Relaxed point defects in BLuN2 (R-3m)

Each is one defect in a periodic cell, named by the atoms that it adds and removes. Nearby atoms may have rearranged, and its site needn't be the most stable one. Unless it was free, the lattice is the bulk crystal's, which may come from another functional.

One interstitial Lu atom (B16Lu17N32, charge +3), loosely relaxed in r2SCAN+rVV10:
65
Lattice="6.9881 -4.0346 -4.9578 0 8.0691 -4.9578 6.9881 4.0346 4.9578" pbc="T T T"
N 7.001 4.045 -8.615
Lu 5.217 3.013 -7.383
Lu 8.736 2.925 -7.258
Lu 6.902 6.102 -7.259
Lu 10.569 6.101 -7.258
N 6.973 1.989 -6.255
N 5.212 5.039 -6.256
N 8.736 5.037 -6.321
B 8.736 -0.698 -4.973
B 3.536 2.041 -4.988
B 8.736 5.047 -4.977
B 3.764 7.914 -4.97
B 13.707 7.914 -4.967
B 5.244 -1.011 -4.924
B 6.975 2 -4.921
B 10.496 2 -4.92
B 1.747 5.047 -4.924
B 5.221 5.04 -4.922
B 12.251 5.041 -4.922
B 6.983 8.091 -4.921
B 10.489 8.091 -4.923
N 8.736 -1.024 -3.661
N 3.542 2.048 -3.654
N 3.482 8.08 -3.659
N 5.252 -1.01 -3.585
N 6.998 2.005 -3.593
N 10.473 2.004 -3.592
N 1.747 5.053 -3.585
N 5.234 5.062 -3.595
N 8.736 5.052 -3.647
N 12.238 5.063 -3.595
N 6.971 8.076 -3.594
N 10.501 8.075 -3.595
Lu 5.266 1.035 -2.485
Lu 12.208 1.036 -2.487
Lu 3.532 4.042 -2.484
Lu 6.997 4.039 -2.482
Lu 10.475 4.039 -2.483
Lu 13.939 4.041 -2.486
Lu 8.736 7.057 -2.48
Lu 7.003 10.056 -2.488
Lu 10.469 10.054 -2.488
Lu 8.734 1.033 -2.424
Lu 5.265 7.048 -2.424
N 8.736 3.022 -1.359
N 6.991 6.048 -1.354
N 10.48 6.048 -1.353
N 3.427 0.037 -1.296
N 6.977 0.021 -1.297
N 10.495 0.022 -1.299
N 1.747 2.945 -1.297
N 5.235 3.018 -1.302
N 12.236 3.018 -1.303
N 3.51 6.023 -1.296
N 5.272 9.075 -1.299
N 8.735 9.085 -1.302
B 5.238 3.024 0.034
B 8.736 2.974 -0.036
B 6.947 6.075 -0.031
Lu 1.748 1.008 0.123
N 8.735 2.973 1.298
N 6.941 6.082 1.303
N 5.231 3.025 1.373
Lu 8.735 5.041 2.054
N 7.056 4.071 3.665

One interstitial B atom (B17Lu16N32, charge +3), loosely relaxed in r2SCAN+rVV10:
65
Lattice="6.9881 -4.0346 -4.9578 0 8.0691 -4.9578 6.9881 4.0346 4.9578" pbc="T T T"
N 7.406 4.281 -8.569
B 8.735 5.042 -8.188
N 8.737 5.035 -6.545
N 6.937 1.976 -6.276
N 5.178 5.009 -6.275
B 8.736 5.045 -5.194
B 6.965 1.972 -4.942
B 5.185 5.041 -4.942
N 8.736 5.047 -3.857
N 3.483 2.011 -3.657
N 8.737 -1.495 -3.608
N 5.201 -0.982 -3.622
N 7.004 1.977 -3.615
N 10.468 1.979 -3.615
N 1.748 4.987 -3.62
N 5.205 5.077 -3.615
N 12.264 5.078 -3.616
N 6.942 8.087 -3.615
N 10.529 8.084 -3.616
N 3.079 8.317 -3.608
Lu 5.217 1.066 -2.484
Lu 12.248 1.058 -2.484
Lu 3.532 3.986 -2.482
Lu 6.991 4.035 -2.543
Lu 10.478 4.037 -2.54
Lu 13.945 3.991 -2.477
Lu 8.735 7.054 -2.545
Lu 7.045 10.079 -2.481
Lu 10.426 10.079 -2.48
Lu 8.739 1.062 -2.417
Lu 5.287 7.034 -2.431
Lu 12.187 7.034 -2.426
Lu 6.741 -1.877 -2.314
Lu 1.747 6.776 -2.325
N 8.735 3.049 -1.364
N 7.007 6.037 -1.369
N 10.465 6.038 -1.372
N 3.503 -0.003 -1.282
N 6.978 0.068 -1.318
N 10.493 0.067 -1.318
N 1.75 3.024 -1.285
N 5.275 3.039 -1.334
N 12.198 3.039 -1.336
N 3.547 6.01 -1.318
N 5.303 9.046 -1.318
N 8.735 9.041 -1.333
B 10.512 0.049 0.016
B 0.18 0.107 0.01
B 3.315 0.108 0.014
B 6.959 0.051 0.016
B 1.75 2.812 0.011
B 5.283 3.046 -0.002
B 8.736 3.049 -0.027
B 12.189 3.047 -0.003
B 3.519 6.008 0.016
B 7.01 6.039 -0.031
B 10.462 6.039 -0.034
B 8.735 9.028 -0.001
B 5.296 9.077 0.016
N 8.736 3.037 1.309
N 5.283 3.052 1.337
N 7 6.046 1.304
Lu 8.736 5.045 2.421
Lu 3.743 2.159 2.644
N 6.98 4.03 3.672

N in place of one B atom (B15Lu16N33, charge +2), relaxed in r2SCAN+rVV10:
64
Lattice="6.9881 -4.0346 -4.9578 0 8.0691 -4.9578 6.9881 4.0346 4.9578" pbc="T T T"
N 6.988 4.046 -8.744
N 6.988 2.045 -6.312
N 5.267 5.022 -6.31
N 8.71 5.022 -6.31
B 5.25 -1.023 -4.96
B 6.989 2.035 -4.973
B 5.257 5.035 -4.971
B 8.72 5.035 -4.972
B 1.74 5.058 -4.958
N 5.264 -1.019 -3.624
N 8.714 -1.018 -3.623
N 3.515 2.032 -3.631
N 6.989 2.019 -3.64
N 10.462 2.032 -3.631
N 5.24 5.049 -3.638
N 8.737 5.049 -3.639
N 1.747 5.07 -3.622
N 12.23 5.069 -3.622
N 3.473 8.063 -3.621
N 6.989 8.058 -3.628
N 10.504 8.063 -3.622
Lu 1.84 1.06 -2.568
Lu 12.138 1.059 -2.568
Lu 6.989 9.983 -2.568
Lu 3.496 -2.016 -2.481
Lu 5.249 1.021 -2.48
Lu 8.727 1.02 -2.479
Lu 0.002 4.036 -2.481
Lu 3.512 4.034 -2.479
Lu 6.989 4.037 -2.48
Lu 10.464 4.036 -2.479
Lu 5.253 7.047 -2.481
Lu 8.726 7.046 -2.48
Lu 6.989 -1.916 -2.39
Lu 1.839 7.01 -2.394
Lu 12.136 7.01 -2.393
N 3.473 0.006 -1.335
N 6.988 0.022 -1.326
N 10.504 0.007 -1.336
N 1.745 3 -1.337
N 5.242 3.02 -1.32
N 8.736 3.019 -1.32
N 12.231 3 -1.338
N 3.514 6.038 -1.33
N 10.461 6.038 -1.33
N 6.988 6.05 -1.316
N 5.261 9.088 -1.336
N 8.716 9.088 -1.336
B 3.479 0 0.001
B 6.989 0.005 0.002
B 10.498 0.001 0
B 1.738 3.012 -0.001
B 5.258 3.034 0.013
B 8.719 3.033 0.013
B 6.988 6.034 0.017
B 3.494 6.053 -0.002
B 10.482 6.052 -0.001
B 5.249 9.092 0
N 5.269 3.047 1.351
N 8.708 3.047 1.351
N 6.988 6.024 1.356
Lu 3.492 2.019 2.477
N 6.989 4.02 3.779
N 6.988 4.033 4.954

One Lu vacancy (B16Lu15N32, charge -3), loosely relaxed in r2SCAN+rVV10:
63
Lattice="6.9881 -4.0346 -4.9578 0 8.0691 -4.9578 6.9881 4.0346 4.9578" pbc="T T T"
N 6.987 4.037 -8.594
N 6.989 2.046 -6.347
N 5.269 5.026 -6.349
N 8.707 5.024 -6.348
B 6.989 1.913 -5.011
B 1.75 5.036 -4.956
B 5.157 5.093 -5.014
B 8.819 5.091 -5.012
N 6.989 1.718 -3.716
N 4.988 5.192 -3.719
N 8.987 5.189 -3.717
N 5.214 -1.021 -3.632
N 8.762 -1.019 -3.632
N 3.473 2.008 -3.629
N 10.503 2.009 -3.63
N 1.717 5.034 -3.627
N 12.259 5.033 -3.631
N 3.49 8.106 -3.629
N 6.987 8.099 -3.63
N 10.487 8.105 -3.632
Lu 6.99 -2.016 -2.499
Lu 10.478 -2.018 -2.479
Lu 1.752 1.008 -2.462
Lu 12.225 1.009 -2.463
Lu 5.275 1.066 -2.477
Lu 8.699 1.064 -2.476
Lu 3.566 4.031 -2.482
Lu 10.411 4.037 -2.479
Lu 5.275 7.002 -2.485
Lu 8.702 7.002 -2.483
Lu 1.747 7.06 -2.494
Lu 12.225 7.057 -2.493
Lu 6.991 10.081 -2.46
N 3.491 -0.038 -1.328
N 6.987 -0.03 -1.327
N 10.486 -0.037 -1.331
N 1.717 3.034 -1.332
N 12.258 3.033 -1.332
N 3.474 6.058 -1.328
N 10.501 6.059 -1.328
N 5.213 9.089 -1.331
N 8.761 9.088 -1.327
N 4.989 2.878 -1.239
N 8.986 2.876 -1.241
N 6.987 6.353 -1.24
B 3.5 0 0
B 6.987 0 0
B 10.476 -0.001 -0.002
B 1.751 3.033 -0.003
B 12.225 3.031 -0.003
B 3.494 6.05 0
B 10.481 6.05 0
B 5.237 9.07 -0.002
B 5.157 2.976 0.056
B 8.818 2.974 0.054
B 6.987 6.153 0.054
N 5.269 3.042 1.392
N 8.706 3.041 1.39
N 6.988 6.016 1.389
Lu 10.481 2.016 2.478
Lu 6.988 8.068 2.478
N 6.987 4.029 3.63
B 6.987 4.033 4.955

One B vacancy (B15Lu16N32, charge -3), loosely relaxed in r2SCAN+rVV10:
63
Lattice="6.9881 -4.0346 -4.9578 0 8.0691 -4.9578 6.9881 4.0346 4.9578" pbc="T T T"
N 6.988 4.032 -8.371
Lu 5.337 3.084 -7.515
Lu 8.642 3.081 -7.513
Lu 6.988 5.941 -7.514
N 6.989 1.947 -6.261
N 5.185 5.075 -6.261
N 8.793 5.074 -6.264
B 3.495 2.017 -4.96
B 6.989 1.985 -4.939
B 5.214 5.06 -4.939
B 8.764 5.06 -4.942
N 5.226 -0.989 -3.63
N 8.75 -0.99 -3.63
N 3.532 2.044 -3.63
N 6.989 2.024 -3.607
N 10.445 2.044 -3.627
N 1.752 5.027 -3.631
N 5.245 5.046 -3.607
N 8.734 5.046 -3.609
N 12.224 5.026 -3.63
N 6.99 8.033 -3.627
N 3.514 8.081 -3.631
N 10.46 8.081 -3.63
Lu 3.495 -2.017 -2.481
Lu 5.235 0.999 -2.479
Lu 8.742 1.001 -2.478
Lu 0 4.034 -2.48
Lu 3.482 4.036 -2.479
Lu 6.99 4.035 -2.48
Lu 10.493 4.035 -2.48
Lu 5.235 7.071 -2.482
Lu 8.743 7.071 -2.481
N 5.244 3.024 -1.351
N 6.99 6.044 -1.352
N 3.514 -0.01 -1.332
N 6.99 0.039 -1.33
N 10.46 -0.009 -1.331
N 1.753 3.042 -1.331
N 8.733 3.026 -1.349
N 12.224 3.043 -1.331
N 3.533 6.026 -1.329
N 10.445 6.026 -1.332
N 5.227 9.058 -1.331
N 8.75 9.06 -1.332
B 3.497 0.001 -0.002
B 6.99 0.001 0
B 10.477 0.001 -0.002
B 1.75 3.029 -0.002
B 5.214 3.01 -0.02
B 8.763 3.012 -0.017
B 12.227 3.03 -0.002
B 3.495 6.052 0.001
B 6.99 6.084 -0.02
B 5.239 9.073 -0.001
B 8.737 9.074 -0.003
N 5.185 2.996 1.303
N 8.791 2.998 1.306
N 6.99 6.121 1.302
Lu 3.495 2.018 2.478
Lu 6.987 2.127 2.555
Lu 5.335 4.989 2.554
Lu 8.644 4.991 2.555
N 6.989 4.036 3.407
